Relaxed point defects in TiO2 (I41/amd)

Each is one defect in a periodic cell, named by the atoms that it adds and removes. Nearby atoms may have rearranged, and its site needn't be the most stable one. Unless it was free, the lattice is the bulk crystal's, which may come from another functional.

One interstitial Br atom (BrO48Ti24, charge -1), loosely relaxed in r2SCAN:
73
Lattice="0 0 9.5834 -7.5558 7.5558 0 -9.4447 -1.8889 4.7917" pbc="T T T"
Ti -3.792 2.842 1.222
Ti -7.526 6.611 1.225
O -5.681 2.834 1.621
O -9.461 6.602 1.703
O -7.566 2.828 3.194
O -3.803 2.803 3.201
O -11.37 6.609 3.237
O -7.533 6.602 3.235
Ti -5.669 -0.942 3.633
Ti -9.469 2.793 3.579
Ti -5.68 2.834 3.611
Ti -9.445 6.587 3.621
O -9.36 0.914 4.024
O -5.656 0.958 4.027
O -1.898 0.96 4
O -13.273 4.723 4.013
O -9.453 4.685 3.995
O -5.677 4.715 4.025
O -9.488 2.794 5.515
O -9.633 -0.961 5.599
O -5.74 -0.941 5.605
O -5.695 2.837 5.603
O -13.21 2.855 5.61
O -9.465 6.609 5.554
Ti -9.475 0.928 5.98
Ti -5.699 0.95 6.005
Ti -1.926 0.96 6.011
Ti -13.228 4.736 6.036
Ti -9.458 4.661 6.001
Ti -5.681 4.731 6.01
O -3.809 0.832 6.413
O -7.595 0.901 6.403
O -11.35 1.019 6.418
O -7.568 4.824 6.412
O -11.335 4.878 6.416
O -15.101 4.771 6.483
O -9.473 3.937 7.8
O -5.708 1.084 7.949
O -1.954 1.384 7.911
O -9.459 0.957 8
O -13.21 4.613 7.982
O -5.675 4.609 7.957
Ti -11.349 0.929 8.396
Ti -7.582 0.937 8.4
Ti -3.832 0.974 8.406
Ti -15.096 4.723 8.432
Ti -11.297 4.687 8.39
Ti -7.564 4.668 8.392
Br -9.346 6.372 8.442
O -7.508 -0.934 8.812
O -11.494 2.822 8.841
O -7.456 2.812 8.854
O -3.911 2.853 8.854
O -11.86 6.682 8.906
O -6.88 6.652 8.962
O -11.341 0.946 10.37
O -7.626 0.931 10.395
O -3.669 0.958 10.403
O -15.081 4.729 10.41
O -11.235 4.735 10.366
O -7.642 4.718 10.387
Ti -7.573 -0.934 10.82
Ti -11.363 2.834 10.783
Ti -7.578 2.834 10.804
Ti -11.38 6.628 10.799
O -9.468 -1.09 11.238
O -5.686 -0.955 11.245
O -9.468 2.8 11.179
O -13.232 2.881 11.206
O -7.564 -0.781 12.762
O -11.364 2.778 12.788
Ti -9.418 -1.002 13.202
Ti -13.251 2.845 13.204

One interstitial Br atom (BrO48Ti24, charge +1), relaxed in r2SCAN:
73
Lattice="0 0 9.5834 -7.5558 7.5558 0 -9.4447 -1.8889 4.7917" pbc="T T T"
Ti -3.747 2.835 1.204
Ti -7.405 6.674 1.173
O -5.628 2.698 1.635
O -9.45 7.144 1.582
O -7.59 2.813 3.126
O -3.769 2.843 3.2
O -11.337 6.569 3.159
O -7.563 6.584 3.165
Ti -5.675 -0.966 3.615
Ti -5.674 2.799 3.596
Ti -9.448 2.821 3.658
Ti -9.455 6.617 3.673
O -9.47 0.943 3.968
O -5.667 0.925 4.001
O -1.906 0.934 4.038
O -13.195 4.698 3.985
O -5.685 4.7 3.977
O -9.423 4.693 4.138
O -9.276 -0.927 5.547
O -5.643 -0.955 5.574
O -13.246 2.81 5.579
O -9.466 2.798 5.603
O -5.734 2.808 5.563
O -9.472 6.616 5.611
Ti -9.426 0.927 5.998
Ti -5.676 0.934 5.989
Ti -1.904 0.963 6.014
Ti -13.182 4.709 5.969
Ti -5.698 4.694 5.963
Ti -9.439 4.72 6.062
O -11.33 0.851 6.381
O -7.547 0.96 6.395
O -3.783 0.994 6.391
O -11.337 4.718 6.399
O -7.551 4.725 6.396
O -15.07 4.807 6.394
O -13.244 4.67 7.935
O -5.643 4.753 7.936
O -9.443 0.873 7.951
O -5.667 0.889 7.975
O -1.893 0.941 7.987
O -9.442 4.674 8.026
Ti -11.325 0.913 8.381
Ti -7.559 0.919 8.375
Ti -3.781 0.937 8.368
Ti -15.114 4.698 8.402
Ti -11.387 4.679 8.391
Ti -7.506 4.691 8.389
O -11.276 2.795 8.746
O -7.559 2.799 8.744
O -7.551 -0.966 8.8
O -3.738 2.827 8.791
O -11.271 6.593 8.818
O -7.635 6.598 8.824
O -3.924 0.962 10.333
O -11.856 4.637 10.266
O -7.065 4.641 10.27
O -11.257 0.942 10.371
O -7.643 0.941 10.364
O -15.073 4.697 10.368
Ti -11.474 2.821 10.728
Ti -7.422 2.813 10.734
Ti -7.603 -0.954 10.768
Ti -11.49 6.696 10.75
Br -9.452 5.194 11.034
O -9.44 3.15 11.065
O -9.45 -0.98 11.189
O -5.723 -0.835 11.2
O -13.265 2.627 11.186
O -11.311 2.855 12.695
O -7.563 -1.008 12.77
Ti -9.441 -0.957 13.169
Ti -13.221 2.803 13.17

One interstitial Br atom (BrO48Ti24, charge +5), loosely relaxed in r2SCAN:
73
Lattice="0 0 9.5834 -7.5558 7.5558 0 -9.4447 -1.8889 4.7917" pbc="T T T"
Ti -7.55 6.522 0.969
Ti -3.766 2.842 1.153
O -5.648 2.818 1.558
O -9.35 6.618 1.656
O -7.56 2.813 3.118
O -3.807 2.748 3.163
O -11.364 6.664 3.172
Ti -5.716 2.734 3.547
Ti -9.463 2.825 3.46
O -7.553 6.706 3.515
Ti -5.685 -0.98 3.574
Ti -9.609 6.419 3.585
O -1.667 0.954 3.827
O -9.443 0.964 3.894
O -9.404 4.679 3.93
O -5.707 0.907 3.98
O -5.639 4.637 3.951
O -13.236 4.717 3.973
O -9.454 -0.944 5.405
O -5.758 -0.961 5.547
O -9.447 2.86 5.514
O -9.554 6.642 5.502
O -13.235 2.834 5.565
O -5.729 2.803 5.554
Ti -9.452 1.029 5.774
Ti -5.692 0.911 5.941
Ti -13.234 4.715 5.942
Ti -1.934 0.965 6.041
Ti -9.473 4.731 5.977
Ti -5.653 4.664 5.98
O -11.357 4.749 6.348
O -7.558 4.793 6.324
O -7.641 0.948 6.438
O -11.257 0.983 6.437
O -3.816 0.954 6.355
O -15.202 4.688 6.446
O -1.887 0.951 7.915
O -9.446 4.71 7.91
O -5.665 4.679 7.93
Br -9.447 -0.953 7.996
O -5.64 0.865 7.965
O -13.197 4.815 7.958
O -9.451 0.852 8.265
Ti -7.546 4.727 8.254
Ti -11.292 4.824 8.347
Ti -3.768 0.983 8.371
Ti -7.394 1.131 8.375
Ti -11.508 1.175 8.381
Ti -14.935 4.496 8.386
O -7.784 -0.95 8.618
O -11.37 2.92 8.744
O -7.577 2.872 8.721
O -7.547 6.591 8.679
O -3.748 2.84 8.763
O -11.261 6.649 8.775
O -11.433 0.929 10.293
O -7.459 0.91 10.289
O -3.718 0.96 10.343
O -15.014 4.737 10.296
O -7.571 4.691 10.305
O -11.285 4.751 10.346
Ti -11.309 6.644 10.74
Ti -7.515 -0.97 10.836
Ti -7.529 2.819 10.767
Ti -11.352 2.883 10.769
O -9.446 -0.938 11.077
O -5.629 -0.945 11.142
O -9.446 2.774 11.113
O -13.225 2.834 11.153
O -7.561 -0.968 12.708
O -11.337 2.866 12.721
Ti -9.449 -0.941 13.087
Ti -13.225 2.835 13.144

One interstitial Br atom (BrO48Ti24, atomic moments summing to 0.9 μB), loosely relaxed in r2SCAN:
73
Lattice="0 0 9.5834 -7.5558 7.5558 0 -9.4447 -1.8889 4.7917" pbc="T T T"
Ti -3.792 2.852 1.227
Ti -7.527 6.654 1.204
O -5.677 2.867 1.631
O -9.459 6.629 1.598
O -7.56 2.825 3.205
O -3.8 2.793 3.204
O -11.354 6.617 3.207
O -7.562 6.611 3.206
Ti -5.66 -0.922 3.626
Ti -9.447 2.828 3.593
Ti -5.666 2.835 3.616
Ti -9.457 6.614 3.571
O -9.417 0.958 4.031
O -5.638 0.965 4.029
O -1.888 0.962 4.002
O -13.262 4.743 4.016
O -9.445 4.716 4.002
O -5.685 4.726 4.024
O -9.478 2.832 5.54
O -9.467 6.633 5.503
O -9.548 -0.91 5.637
O -5.704 -0.925 5.607
O -5.672 2.845 5.603
O -13.233 2.86 5.606
Ti -9.463 0.973 6.011
Ti -5.68 0.967 6.01
Ti -1.906 0.952 6.016
Ti -13.234 4.749 6.005
Ti -9.462 4.711 5.972
Ti -5.677 4.742 5.995
O -7.582 0.942 6.41
O -3.784 0.909 6.439
O -11.348 1.018 6.436
O -7.562 4.745 6.418
O -15.114 4.766 6.449
O -11.354 4.784 6.411
O -9.489 3.88 7.876
O -9.456 1.004 8.017
O -5.707 1.053 7.959
O -1.911 1.052 8.035
O -13.262 4.65 7.984
O -5.648 4.665 7.98
Br -9.431 6.061 8.243
Ti -11.355 0.918 8.399
Ti -7.578 0.921 8.402
Ti -3.859 0.975 8.434
Ti -11.43 4.607 8.411
Ti -7.468 4.6 8.41
Ti -15.142 4.721 8.416
O -7.531 -0.935 8.809
O -3.823 2.857 8.836
O -11.557 2.781 8.862
O -7.394 2.793 8.859
O -11.789 6.696 8.896
O -7.08 6.713 8.906
O -11.313 0.928 10.417
O -7.614 0.939 10.401
O -3.746 0.974 10.43
O -15.124 4.733 10.399
O -11.277 4.716 10.358
O -7.62 4.725 10.358
Ti -7.569 -0.925 10.813
Ti -11.36 2.824 10.813
Ti -7.567 2.838 10.823
Ti -11.388 6.633 10.788
O -9.458 -1.023 11.248
O -5.69 -0.977 11.232
O -9.457 2.833 11.189
O -13.231 2.874 11.218
O -7.534 -0.764 12.772
O -11.347 2.819 12.797
Ti -9.375 -0.921 13.219
Ti -13.215 2.852 13.215

One interstitial Br atom (BrO48Ti24, charge +2, atomic moments summing to 0.9 μB), relaxed in r2SCAN:
73
Lattice="0 0 9.5834 -7.5558 7.5558 0 -9.4447 -1.8889 4.7917" pbc="T T T"
Ti -3.739 2.866 1.205
Ti -7.36 6.725 1.172
O -9.444 6.948 1.488
O -5.626 2.736 1.622
O -7.583 2.799 3.137
O -11.325 6.564 3.118
O -7.568 6.568 3.126
O -3.77 2.858 3.198
Ti -5.687 -0.955 3.615
Ti -5.666 2.81 3.602
Ti -9.454 6.614 3.638
Ti -9.448 2.806 3.652
O -9.474 0.942 3.976
O -5.651 0.933 3.998
O -1.894 0.927 4.005
O -13.184 4.713 3.993
O -5.694 4.708 3.987
O -9.422 4.699 4.108
O -9.323 -0.909 5.563
O -5.635 -0.943 5.571
O -13.242 2.833 5.583
O -9.459 2.811 5.593
O -5.729 2.817 5.569
O -9.476 6.614 5.582
Ti -5.675 0.941 5.989
Ti -1.914 0.933 6.003
Ti -9.427 0.952 6.011
Ti -13.16 4.731 5.972
Ti -9.435 4.722 6.03
Ti -5.701 4.695 5.967
O -11.328 0.882 6.389
O -7.548 0.957 6.397
O -3.785 0.992 6.392
O -11.325 4.733 6.414
O -7.553 4.742 6.406
O -15.039 4.833 6.399
O -9.442 0.923 7.963
O -5.668 0.903 7.977
O -1.899 0.919 7.978
O -13.227 4.675 7.966
O -9.439 4.671 8
O -5.654 4.747 7.963
Ti -11.327 0.922 8.376
Ti -7.554 0.928 8.37
Ti -3.78 0.956 8.362
Ti -15.1 4.703 8.405
Ti -11.366 4.695 8.385
Ti -7.523 4.704 8.374
O -7.575 -0.963 8.795
O -11.307 2.814 8.784
O -7.528 2.819 8.779
O -3.74 2.839 8.791
O -11.311 6.599 8.818
O -7.6 6.6 8.824
O -3.877 0.985 10.35
O -11.291 0.917 10.369
O -7.634 0.926 10.365
O -15.077 4.703 10.37
O -11.746 4.675 10.362
O -7.176 4.686 10.367
Ti -11.534 6.747 10.745
Ti -7.623 -0.973 10.769
Ti -7.419 2.747 10.758
Ti -11.474 2.752 10.755
Br -9.453 5.002 10.94
O -9.443 2.991 11.056
O -9.462 -0.973 11.192
O -5.746 -0.815 11.195
O -13.27 2.679 11.186
O -11.316 2.841 12.709
O -7.569 -1.003 12.776
Ti -9.453 -0.951 13.165
Ti -13.228 2.819 13.181

One interstitial Br atom (BrO48Ti24, charge +4, atomic moments summing to 0.9 μB), loosely relaxed in r2SCAN:
73
Lattice="0 0 9.5834 -7.5558 7.5558 0 -9.4447 -1.8889 4.7917" pbc="T T T"
Ti -3.701 2.892 1.199
Ti -7.373 6.772 1.207
O -9.451 6.571 1.429
O -5.592 2.804 1.605
O -7.574 2.772 3.137
O -11.314 6.67 3.135
O -7.588 6.652 3.132
O -3.76 2.872 3.199
Ti -5.696 -0.933 3.616
Ti -5.639 2.822 3.615
Ti -9.433 2.786 3.662
Ti -9.463 6.661 3.664
O -9.455 0.925 3.991
O -5.659 0.945 4
O -1.868 0.967 3.993
O -13.164 4.727 3.984
O -9.439 4.725 3.968
O -5.712 4.717 3.984
O -9.466 -0.901 5.6
O -5.671 -0.937 5.576
O -13.226 2.849 5.567
O -9.441 2.839 5.562
O -5.682 2.829 5.577
O -9.473 6.611 5.563
Ti -13.195 4.746 5.939
Ti -5.696 4.698 5.938
Ti -5.669 0.945 5.991
Ti -1.917 0.92 6.02
Ti -9.416 0.97 6.019
Ti -9.444 4.723 5.96
O -11.308 0.977 6.412
O -7.552 0.954 6.402
O -3.786 0.958 6.404
O -11.338 4.736 6.379
O -7.557 4.734 6.38
O -15.058 4.754 6.383
O -9.446 4.711 7.907
O -5.668 0.935 7.987
O -1.901 0.867 7.982
O -9.433 1.007 7.982
O -13.239 4.704 7.972
O -5.654 4.727 7.972
Ti -11.391 4.731 8.281
Ti -7.505 4.715 8.285
Ti -7.547 0.935 8.373
Ti -11.32 0.961 8.373
Ti -3.786 0.958 8.368
Ti -15.121 4.723 8.403
O -7.583 -0.946 8.786
O -3.743 2.833 8.785
O -7.507 2.872 8.846
O -11.378 6.569 8.848
O -11.348 2.88 8.855
O -7.537 6.568 8.851
O -11.334 0.905 10.393
O -7.586 0.899 10.381
O -3.754 0.992 10.381
O -15.133 4.709 10.359
O -11.35 4.727 10.596
Br -9.449 4.725 10.645
O -7.54 4.72 10.584
Ti -7.633 -1.004 10.78
Ti -3.983 -0.768 10.787
Ti -11.518 2.674 10.792
Ti -7.352 2.661 10.79
O -9.441 2.878 11.021
O -9.474 -0.953 11.204
O -5.744 -0.911 11.187
O -13.281 2.828 11.175
O -11.306 2.785 12.72
O -7.572 -0.993 12.783
Ti -9.458 -0.958 13.166
Ti -13.222 2.832 13.195

One interstitial Br atom (BrO96Ti48, charge +3), relaxed in r2SCAN:
145
Lattice="0 -7.5558 9.5834 0 7.5558 9.5834 -11.3336 -7.5558 0" pbc="T T T"
O -3.849 -2.837 0.975
Ti -11.167 -8.339 1.2
Ti -7.623 -4.72 1.187
O -1.891 -0.873 1.43
O -5.726 -4.757 1.609
O -3.754 -4.752 3.145
O -3.756 -0.911 3.148
O -0.026 -0.91 3.146
O -7.565 -4.711 3.199
Ti -9.424 -8.492 3.622
Ti -9.453 -4.716 3.61
Ti -5.695 -4.717 3.625
Ti -5.695 -0.939 3.625
Ti -1.893 -0.906 3.673
O -9.455 -6.605 4.002
O -5.657 -6.607 4.001
O -5.637 -2.829 3.993
O -1.887 -2.832 4.048
O -1.888 0.96 4.004
O -9.444 -8.494 5.578
O -9.441 -4.717 5.587
O -5.669 -4.719 5.58
O -1.889 -4.743 5.582
O -5.669 -0.94 5.581
O -1.891 -0.923 5.586
O -1.889 2.844 5.581
Ti -9.453 -10.383 5.982
Ti -9.431 -6.597 5.989
Ti -5.68 -6.616 5.989
Ti -9.398 -2.827 5.975
Ti -5.659 -2.829 5.986
Ti -1.889 -2.833 5.989
Ti -1.889 0.986 6.007
O -7.555 -6.608 6.395
O -3.778 -6.614 6.397
O -11.312 -2.831 6.396
O -7.541 -2.83 6.393
O -3.773 -2.833 6.384
O -0.004 -2.831 6.382
O -3.778 0.949 6.398
O 0.001 0.949 6.397
O -1.888 4.718 7.925
O -9.453 -10.387 7.966
O -1.888 -6.663 7.98
O -9.443 -6.595 7.975
O -5.667 -6.627 7.976
O -9.424 -2.83 7.98
O -5.657 -2.833 7.97
O -1.888 -2.836 7.971
O -5.667 0.958 7.976
O -1.888 0.995 7.983
Ti -11.288 -2.834 8.303
Ti -7.579 -10.39 8.39
Ti -11.326 -6.626 8.351
Ti -7.555 -6.612 8.39
Ti -3.783 -6.599 8.352
Ti -7.531 -2.833 8.393
Ti -3.771 -2.836 8.354
Ti -0.004 -2.834 8.351
Ti -7.555 0.944 8.39
Ti -3.783 0.927 8.352
O -7.581 -8.5 8.793
O -3.811 -8.532 8.835
O -11.298 -4.695 8.833
O -7.529 -4.721 8.793
O -3.76 -4.727 8.773
O -0.014 -4.725 8.772
O -11.303 -0.972 8.833
O -7.529 -0.944 8.794
O -3.76 -0.945 8.774
O -0.015 -0.943 8.773
O -3.812 2.859 8.835
O -11.292 -14.115 10.367
O -11.332 -10.39 10.353
O -7.557 -10.388 10.373
O -11.291 -6.665 10.368
O -7.555 -6.611 10.371
O -3.822 -6.563 10.37
O -7.557 -2.832 10.374
O -3.78 -2.836 10.355
O -7.557 0.947 10.371
O -3.821 0.89 10.371
O -11.261 -2.835 10.554
Ti -7.621 -8.498 10.771
Ti -3.95 -8.343 10.784
Ti -11.16 -4.886 10.782
Ti -7.491 -4.72 10.77
Ti -3.766 -4.682 10.783
Ti -0.012 -4.679 10.78
Ti -3.767 -0.992 10.785
Ti -0.011 -0.99 10.782
Ti -7.494 -0.941 10.771
Ti -3.953 2.668 10.785
Br -1.89 4.716 10.78
O -1.89 2.759 11.004
O -9.46 -12.262 11.195
O -9.459 -8.515 11.195
O -5.725 -8.467 11.193
O -9.387 -4.758 11.19
O -5.653 -4.707 11.194
O -1.889 -4.725 11.178
O -5.655 -0.959 11.194
O -9.391 -0.907 11.19
O -1.889 -0.948 11.18
O -0.025 2.805 12.726
O -7.565 -8.502 12.782
O -7.549 -4.712 12.782
O -3.773 -4.709 12.763
O -0.005 -4.707 12.762
O -3.774 -0.957 12.764
O -0.005 -0.956 12.763
O -7.551 -0.946 12.781
Ti -9.453 -8.494 13.192
Ti -9.421 -4.715 13.206
Ti -5.661 -4.719 13.191
Ti -1.888 -4.708 13.173
Ti -1.889 -0.962 13.174
Ti -5.663 -0.94 13.191
Ti -1.889 2.793 13.255
O -9.448 -10.384 13.592
O -9.456 -6.606 13.584
O -5.658 -6.607 13.586
O -9.477 -2.827 13.573
O -5.664 -2.829 13.59
O -1.888 -2.834 13.576
O -1.889 0.929 13.584
O -9.439 -8.495 15.17
O -9.443 -4.717 15.161
O -5.671 -4.718 15.169
O -1.888 -0.955 15.164
O -5.673 -0.94 15.169
Ti -9.432 -6.613 15.571
Ti -5.68 -6.598 15.573
Ti -5.715 -2.828 15.555
Ti -1.887 -2.835 15.574
Ti -1.89 0.903 15.587
O -7.556 -6.606 15.978
O -7.57 -2.83 15.973
O -3.798 -2.831 15.978
O 0 0.944 15.978
O -9.444 -6.627 17.557
O -5.688 -2.834 17.561
Ti -11.327 -6.598 17.932
Ti -3.822 -2.836 17.883
O -7.583 -4.721 18.376
